Relaxed structures from a DFT study of interstitial Mg at the perfect basal screw dislocation in GaN (P63mc)

They can include metastable forms and reference structures, such as a clean host or a free molecule. Learned potentials proposed many of the starting structures, and made any amorphous part.

The defect in the dipole's cell (Ga288MgN288), relaxed in r2SCAN:
577
Lattice="16.6421 -15.5336 1.5917 16.5744 15.5336 -1.592 0 0 12.7345" pbc="T T T"
N 23.264 7.442 -0.738
Ga 10.365 8.078 -0.61
N 12.207 7.45 -0.459
Ga 21.425 8.086 -0.523
N 21.434 10.039 -0.505
Ga 12.203 10.672 -0.488
N 21.427 4.843 -0.365
Ga 12.223 5.499 -0.392
N 17.732 7.455 -0.394
Ga 15.893 8.09 -0.385
N 15.894 10.04 -0.404
Ga 17.734 10.675 -0.403
N 15.897 4.863 -0.276
Ga 17.732 5.505 -0.279
N 17.729 12.626 -0.341
Ga 15.89 13.262 -0.323
N 12.202 2.267 -0.143
Ga 15.861 2.914 -0.07
N 17.674 2.265 -0.001
N 25.964 2.286 -0.005
Ga 21.317 2.879 -0.012
Ga 29.756 2.92 0.048
N 23.029 2.124 0.124
N 15.9 -0.324 0.194
Ga 12.234 0.321 0.207
Ga 17.727 0.317 0.209
N 3.866 2.267 0.188
Ga 15.918 -2.271 0.333
N 12.243 -2.91 0.395
N 17.753 -2.915 0.384
N 21.39 -0.375 0.351
N 10.422 -0.319 0.384
Ga 10.41 -2.261 0.522
Ga 21.43 -2.305 0.503
Ga 23.209 0.28 0.55
Ga 26.051 5.512 0.507
N 10.408 -5.489 0.618
Ga 7.613 2.9 0.562
N 7.618 4.848 0.617
Ga 23.303 -4.866 0.706
N 23.282 -2.915 0.724
Ga 24.205 8.124 0.812
Ga 6.698 -4.845 0.903
N 6.686 -2.892 0.943
N 24.217 4.855 0.918
N 27.009 -5.504 0.954
Ga 27.003 -2.262 1.05
Ga 9.447 5.487 0.981
N 9.432 7.44 0.968
N 20.49 7.458 1.089
Ga 13.133 8.088 1.139
N 13.132 10.039 1.111
Ga 20.497 10.684 1.099
N 28.84 -2.91 1.181
Ga 4.851 -2.273 1.156
N 27.011 -0.307 1.158
N 13.15 4.861 1.227
Ga 20.485 5.507 1.221
N 14.974 7.454 1.212
Ga 18.653 8.091 1.188
N 18.659 10.043 1.182
Ga 14.971 10.674 1.189
Ga 6.644 0.347 1.301
Ga 28.838 0.322 1.336
N 9.392 2.25 1.265
N 18.653 4.865 1.321
Ga 14.985 5.503 1.305
N 14.967 12.625 1.257
Ga 18.653 13.265 1.258
N 4.836 -0.323 1.37
N 32.532 -0.321 1.405
Ga 1.148 0.323 1.445
Ga 13.131 2.914 1.444
Ga 24.024 2.964 1.387
N 14.96 2.274 1.544
N 15.008 -13.266 1.638
N 20.397 2.268 1.634
N 28.827 2.273 1.607
Ga 18.601 2.915 1.566
Ga 27.006 2.943 1.626
Ga 18.691 -12.617 1.714
N 13.163 -0.318 1.816
N 18.656 -0.328 1.827
Ga 14.988 0.323 1.768
Ga 4.798 2.921 1.822
N 13.199 -10.67 1.881
N 18.708 -10.668 1.883
Ga 15.031 -10.027 1.858
N 15.002 -2.906 1.938
Ga 20.482 0.327 1.892
Ga 20.541 -10.027 1.991
N 15.016 -8.079 1.964
Ga 13.18 -7.434 2.009
Ga 18.698 -7.444 2.007
N 18.694 -5.496 2.021
Ga 15.011 -4.854 1.993
Ga 13.165 -2.265 1.964
Ga 18.678 -2.274 1.969
Ga 9.442 0.321 1.968
N 6.589 2.236 2.018
N 27.027 4.881 2.023
N 20.536 -8.081 2.108
N 13.174 -5.488 2.052
Ga 20.534 -4.865 2.117
N 20.515 -2.918 2.101
N 9.462 -8.07 2.158
Ga 9.476 -4.835 2.219
N 9.463 -2.889 2.152
N 24.259 -0.314 2.204
Ga 6.667 5.483 2.198
Ga 24.237 -7.454 2.325
N 24.24 -5.5 2.314
Ga 24.235 -2.26 2.32
N 23.249 7.546 2.419
N 7.64 -5.466 2.47
Ga 26.077 -4.86 2.53
Ga 7.636 -2.254 2.528
Ga 23.231 5.624 2.473
N 26.067 -2.908 2.607
N 10.392 4.85 2.614
Ga 10.364 8.083 2.573
N 3.916 -2.9 2.747
N 7.681 -0.312 2.746
Ga 26.056 0.348 2.746
N 12.205 7.452 2.724
Ga 21.408 8.122 2.66
N 21.424 10.066 2.68
Ga 12.204 10.672 2.696
Ga 29.77 -2.271 2.793
N 21.438 4.894 2.811
Ga 12.222 5.501 2.792
N 17.739 7.454 2.797
Ga 15.899 8.089 2.802
N 15.897 10.04 2.78
Ga 17.736 10.677 2.784
N 17.73 12.628 2.844
N 29.776 -0.319 2.915
Ga 10.377 2.908 2.857
N 15.915 4.863 2.913
Ga 17.753 5.503 2.916
Ga 15.891 13.263 2.862
N 2.073 -0.319 3.015
Ga 3.9 0.334 3.009
Ga 31.608 0.32 3.009
N 12.2 2.267 3.041
N 23.144 2.259 3.027
Ga 15.896 2.914 3.123
Ga 15.94 -12.619 3.249
N 17.729 2.275 3.202
N 26.082 2.305 3.189
Ga 21.373 2.946 3.15
Ga 29.776 2.923 3.217
N 17.766 -13.265 3.276
N 15.95 -10.671 3.436
N 15.917 -0.317 3.378
Ga 12.234 0.322 3.392
Ga 17.749 0.325 3.396
N 3.863 2.268 3.369
Ga 12.276 -10.013 3.493
Ga 17.783 -10.028 3.478
Ga 15.923 -2.266 3.516
N 21.45 -0.312 3.526
N 21.469 -10.663 3.583
N 12.253 -8.064 3.601
N 17.775 -8.08 3.587
Ga 15.938 -7.44 3.559
N 15.933 -5.492 3.585
Ga 17.771 -4.855 3.605
Ga 12.251 -4.848 3.649
N 12.244 -2.904 3.578
N 17.759 -2.906 3.566
N 10.422 -0.317 3.57
Ga 10.418 -7.411 3.728
Ga 21.469 -7.448 3.716
N 21.473 -5.496 3.718
Ga 10.41 -2.259 3.708
Ga 21.455 -2.265 3.683
Ga 23.265 0.38 3.682
Ga 7.611 2.9 3.745
Ga 26.11 5.591 3.663
N 10.411 -5.468 3.792
N 7.617 4.849 3.799
N 23.304 -8.098 3.892
Ga 23.308 -4.848 3.887
N 23.297 -2.888 3.901
Ga 24.436 3.168 4.018
N 24.262 5.109 3.957
Ga 24.216 8.109 4.006
N 27.007 -5.497 4.136
Ga 6.697 -4.842 4.094
N 6.686 -2.888 4.129
N 9.431 7.44 4.149
Ga 27.006 -2.263 4.226
Ga 9.445 5.488 4.163
Ga 4.849 -2.272 4.341
N 27.02 -0.31 4.331
N 20.506 7.459 4.282
Ga 13.134 8.086 4.321
N 13.134 10.036 4.292
Ga 20.499 10.687 4.292
N 28.842 -2.91 4.365
N 9.39 2.251 4.448
N 13.152 4.861 4.408
Ga 20.529 5.506 4.43
N 14.974 7.453 4.394
Ga 18.665 8.09 4.378
N 18.662 10.042 4.368
Ga 14.973 10.672 4.373
N 14.969 12.623 4.441
Ga 18.653 13.265 4.444
Ga 6.643 0.346 4.485
Ga 28.856 0.315 4.518
N 18.696 4.859 4.516
Ga 14.987 5.502 4.486
N 4.834 -0.322 4.554
N 32.531 -0.32 4.59
Ga 1.147 0.324 4.63
Ga 13.134 2.914 4.623
N 14.963 2.272 4.716
N 15.024 -13.265 4.817
N 28.899 2.261 4.793
Ga 18.696 2.908 4.767
Ga 27.101 2.924 4.841
Ga 18.686 -12.617 4.894
Ga 14.993 0.323 4.949
N 20.567 2.28 4.854
Ga 15.031 -10.026 5.04
N 13.167 -0.317 4.998
N 18.691 -0.316 5.008
Ga 4.796 2.92 5.005
N 13.199 -10.665 5.059
N 18.705 -10.667 5.064
N 15.016 -8.078 5.146
N 15.003 -2.906 5.118
Ga 13.168 -2.264 5.148
Ga 18.689 -2.269 5.149
Ga 20.529 0.324 5.089
Ga 20.539 -10.027 5.172
Ga 13.18 -7.433 5.193
Ga 18.698 -7.444 5.189
N 13.173 -5.487 5.235
N 18.697 -5.495 5.201
Ga 15.011 -4.854 5.176
Ga 9.441 0.322 5.152
N 6.588 2.236 5.201
N 27.032 4.872 5.2
N 20.536 -8.08 5.288
N 9.501 -8.008 5.338
Ga 20.537 -4.862 5.291
N 9.462 -2.893 5.337
N 20.525 -2.913 5.265
Ga 9.477 -4.842 5.407
N 24.239 -0.234 5.41
Ga 6.665 5.482 5.38
Ga 24.236 -7.453 5.506
N 24.239 -5.498 5.492
Ga 24.227 -2.224 5.5
N 23.277 7.485 5.626
N 7.639 -5.471 5.661
Ga 26.071 -4.852 5.711
Ga 7.637 -2.256 5.714
Ga 23.316 5.543 5.674
N 26.058 -2.894 5.786
N 10.392 4.851 5.795
Ga 10.363 8.081 5.753
N 3.917 -2.898 5.936
N 7.68 -0.313 5.931
Ga 26.094 0.315 5.937
N 12.205 7.452 5.906
Ga 21.437 8.1 5.851
N 21.435 10.05 5.864
Ga 12.207 10.663 5.879
Ga 29.771 -2.277 5.98
Ga 10.377 2.908 6.038
N 21.505 4.847 6.019
Ga 12.221 5.501 5.973
N 17.739 7.45 5.976
Ga 15.9 8.087 5.984
N 15.898 10.038 5.964
Ga 17.737 10.674 5.968
N 17.731 12.626 6.029
Ga 15.891 13.26 6.047
N 29.776 -0.326 6.108
N 15.916 4.861 6.091
Ga 17.754 5.499 6.093
N 2.073 -0.319 6.2
Ga 3.9 0.333 6.194
Ga 31.609 0.316 6.198
N 12.2 2.266 6.219
Ga 24.554 3.046 6.239
Ga 15.899 2.911 6.288
Ga 15.94 -12.621 6.435
N 26.287 2.207 6.445
N 17.73 2.268 6.35
Ga 29.788 2.912 6.427
N 17.767 -13.265 6.46
Ga 21.468 2.906 6.485
N 15.948 -10.672 6.62
N 15.921 -0.319 6.555
Ga 12.233 0.321 6.573
Ga 17.754 0.319 6.572
N 3.863 2.268 6.554
Ga 12.286 -10.017 6.684
Ga 17.782 -10.03 6.661
Ga 15.937 -7.442 6.742
N 17.762 -2.911 6.74
Ga 15.926 -2.269 6.697
N 21.433 -0.352 6.727
N 21.468 -10.664 6.765
N 12.26 -8.069 6.79
N 17.774 -8.083 6.768
N 15.933 -5.494 6.768
Ga 17.772 -4.859 6.784
Ga 12.253 -4.849 6.836
N 12.245 -2.905 6.761
N 10.422 -0.319 6.752
Ga 21.467 -7.451 6.897
Ga 10.427 -7.411 6.93
N 21.47 -5.499 6.897
Ga 10.41 -2.263 6.893
Ga 21.441 -2.294 6.871
Ga 7.611 2.899 6.927
Ga 26.123 5.532 6.88
N 10.413 -5.469 6.988
Ga 23.259 0.252 7.006
N 7.617 4.848 6.982
N 23.303 -8.099 7.073
Ga 23.307 -4.853 7.064
N 23.296 -2.893 7.077
N 23.175 2.158 7.157
N 24.325 4.84 7.207
Ga 24.22 8.087 7.203
N 27.006 -5.498 7.315
Ga 6.703 -4.847 7.282
N 6.688 -2.893 7.316
Ga 9.445 5.487 7.345
N 9.431 7.439 7.332
Ga 27.007 -2.294 7.418
N 28.847 -2.924 7.549
Ga 4.852 -2.274 7.528
N 27.025 -0.358 7.533
N 20.504 7.443 7.457
Ga 13.133 8.084 7.505
N 13.133 10.034 7.48
Ga 20.504 10.674 7.475
N 9.391 2.25 7.63
N 13.15 4.86 7.589
Ga 20.525 5.492 7.604
N 14.974 7.451 7.575
Ga 18.666 8.084 7.558
N 18.664 10.036 7.551
Ga 14.972 10.67 7.556
N 14.968 12.62 7.625
Ga 18.656 13.261 7.628
N 4.835 -0.323 7.739
Ga 6.643 0.346 7.669
Ga 28.849 0.304 7.712
N 18.679 4.859 7.692
Ga 14.985 5.5 7.664
N 32.532 -0.324 7.778
Ga 1.147 0.321 7.816
Ga 13.133 2.912 7.8
N 14.961 2.27 7.886
Ga 18.628 2.907 7.941
N 15.035 -13.27 8.012
N 20.424 2.245 8.023
N 28.902 2.249 8.012
Ga 18.686 -12.619 8.08
Ga 14.992 0.321 8.126
Ga 27.102 2.911 8.057
N 18.703 -10.669 8.248
Ga 15.032 -10.031 8.228
N 13.166 -0.319 8.179
N 18.66 -0.337 8.193
Ga 4.797 2.919 8.189
N 13.2 -10.674 8.254
N 15.019 -8.082 8.331
N 15.004 -2.909 8.299
Ga 13.168 -2.266 8.331
Ga 18.678 -2.284 8.335
Ga 9.441 0.32 8.335
Ga 20.49 0.302 8.275
Ga 20.539 -10.03 8.355
Ga 18.695 -7.45 8.372
Ga 13.183 -7.437 8.38
N 13.175 -5.491 8.42
N 18.69 -5.504 8.384
Ga 15.012 -4.856 8.359
N 20.511 -2.938 8.449
N 6.589 2.235 8.384
N 27.047 4.847 8.422
N 9.495 -8.059 8.528
N 20.535 -8.083 8.47
Ga 20.531 -4.88 8.475
N 9.461 -2.898 8.523
Ga 9.477 -4.846 8.597
N 24.239 -0.348 8.647
Ga 6.666 5.48 8.564
Ga 24.234 -7.458 8.688
N 24.236 -5.503 8.675
Ga 24.229 -2.295 8.708
N 7.641 -5.492 8.85
Ga 24.173 2.61 8.761
N 23.277 7.412 8.801
Ga 26.076 -4.873 8.901
Ga 7.637 -2.257 8.899
Ga 23.297 5.446 8.9
Ga 10.365 8.075 8.939
N 26.066 -2.924 8.983
N 10.391 4.849 8.979
Ga 21.441 8.071 9.028
N 21.439 10.028 9.046
N 3.919 -2.908 9.12
N 7.681 -0.315 9.115
Ga 26.061 0.262 9.11
N 12.206 7.448 9.09
N 15.896 10.038 9.148
Ga 12.203 10.667 9.064
Ga 17.737 10.672 9.15
Ga 29.77 -2.281 9.165
Ga 10.378 2.907 9.22
N 21.452 4.821 9.192
Ga 12.222 5.498 9.156
N 17.735 7.451 9.157
Ga 15.896 8.087 9.166
N 17.731 12.623 9.211
Ga 15.892 13.259 9.23
N 29.775 -0.332 9.298
N 15.903 4.862 9.273
Ga 17.741 5.501 9.27
N 2.075 -0.323 9.384
Ga 3.901 0.332 9.378
Ga 31.607 0.313 9.384
N 12.201 2.265 9.401
N 25.963 2.235 9.481
N 17.684 2.262 9.534
Ga 15.869 2.912 9.472
N 17.77 -13.267 9.649
Ga 15.944 -12.624 9.629
Ga 21.336 2.864 9.615
Ga 29.789 2.916 9.618
N 15.904 -0.325 9.74
N 3.865 2.267 9.739
N 15.949 -10.675 9.808
Ga 17.783 -10.033 9.847
Ga 12.234 0.319 9.755
Ga 17.733 0.314 9.755
N 21.468 -10.665 9.949
Ga 12.288 -10.022 9.881
Ga 15.937 -7.444 9.927
N 12.244 -2.911 9.944
N 17.754 -2.919 9.927
Ga 15.92 -2.273 9.882
N 21.385 -0.395 9.913
N 10.422 -0.321 9.935
N 12.259 -8.074 9.976
N 17.774 -8.086 9.954
N 15.93 -5.497 9.952
Ga 12.25 -4.856 10.019
Ga 17.769 -4.866 9.97
Ga 21.465 -7.459 10.082
Ga 10.42 -7.434 10.118
N 21.462 -5.511 10.084
Ga 10.41 -2.265 10.076
Ga 21.424 -2.322 10.057
N 23.004 2.118 10.056
Ga 7.613 2.899 10.112
Ga 26.046 5.495 10.061
N 10.411 -5.487 10.172
Ga 23.199 0.233 10.188
N 7.618 4.847 10.167
N 23.304 -8.101 10.258
Ga 23.3 -4.876 10.256
N 23.279 -2.927 10.275
Ga 24.209 8.067 10.375
N 27.008 -5.508 10.505
Ga 6.702 -4.854 10.464
N 6.688 -2.899 10.499
N 24.259 4.825 10.457
Ga 9.447 5.484 10.531
N 9.433 7.436 10.519
Ga 27.001 -2.275 10.607
N 20.499 7.441 10.639
N 28.839 -2.915 10.735
Ga 4.853 -2.277 10.71
N 27.004 -0.315 10.719
Ga 13.132 8.086 10.689
Ga 18.661 8.084 10.739
N 13.131 10.037 10.662
N 18.663 10.036 10.734
Ga 14.97 10.673 10.739
Ga 20.504 10.669 10.652
N 9.393 2.25 10.814
N 13.146 4.859 10.774
Ga 14.979 5.502 10.849
Ga 20.498 5.487 10.775
N 14.971 7.453 10.759
N 14.965 12.624 10.808
Ga 18.656 13.26 10.809
N 4.837 -0.326 10.922
Ga 6.644 0.345 10.852
Ga 28.834 0.308 10.889
N 18.655 4.859 10.873
N 32.534 -0.325 10.961
Ga 1.149 0.32 10.999
Ga 13.125 2.913 10.988
N 14.95 2.269 11.079
Ga 18.578 2.908 11.121
N 15.032 -13.272 11.206
N 20.354 2.234 11.195
N 28.81 2.264 11.157
Ga 27.009 2.938 11.232
Ga 18.689 -12.619 11.266
Ga 14.985 0.32 11.313
N 13.208 -10.673 11.447
N 18.705 -10.67 11.434
Ga 15.036 -10.028 11.415
N 13.161 -0.321 11.364
N 18.634 -0.344 11.379
Ga 4.799 2.919 11.373
Mg 24.251 2.868 11.424
Ga 20.54 -10.031 11.541
N 15.018 -8.081 11.517
Ga 15.011 -4.857 11.544
N 15.001 -2.91 11.486
Ga 13.165 -2.269 11.515
Ga 18.669 -2.287 11.52
Ga 9.443 0.322 11.517
Ga 20.46 0.296 11.452
Ga 18.695 -7.451 11.557
Ga 13.181 -7.438 11.565
N 13.173 -5.492 11.605
N 18.687 -5.505 11.571
N 20.502 -2.943 11.645
N 6.59 2.235 11.569
N 27.02 4.862 11.597
N 9.479 -8.079 11.709
N 20.535 -8.085 11.658
Ga 20.528 -4.883 11.665
N 9.461 -2.904 11.706
Ga 6.667 5.481 11.749
Ga 9.472 -4.855 11.777
N 24.243 -0.356 11.792
Ga 24.236 -7.461 11.875
N 24.239 -5.508 11.865
Ga 24.229 -2.293 11.883
N 7.636 -5.505 12.028
Ga 23.253 5.491 12.047
Ga 26.077 -4.87 12.084
Ga 7.638 -2.256 12.079
N 26.068 -2.919 12.165
N 10.392 4.849 12.165
N 3.919 -2.911 12.3
Ga 29.768 -2.272 12.346
N 7.683 -0.314 12.297
Ga 26.033 0.33 12.314
Ga 10.378 2.907 12.408
N 29.77 -0.319 12.471
N 2.077 -0.324 12.567
Ga 3.902 0.333 12.56
Ga 31.604 0.317 12.562
N 17.771 -13.268 12.834
Ga 15.947 -12.621 12.813
N 15.955 -10.673 12.992
Ga 17.786 -10.03 13.032
N 21.469 -10.665 13.135
Ga 12.272 -10.018 13.054
N 17.775 -8.083 13.14
Ga 15.939 -7.442 13.112
N 15.931 -5.495 13.137
N 12.249 -8.072 13.158
Ga 12.247 -4.856 13.201
Ga 17.769 -4.862 13.156
Ga 21.466 -7.454 13.268
Ga 10.407 -7.439 13.291
N 21.465 -5.504 13.272
N 23.304 -8.1 13.444
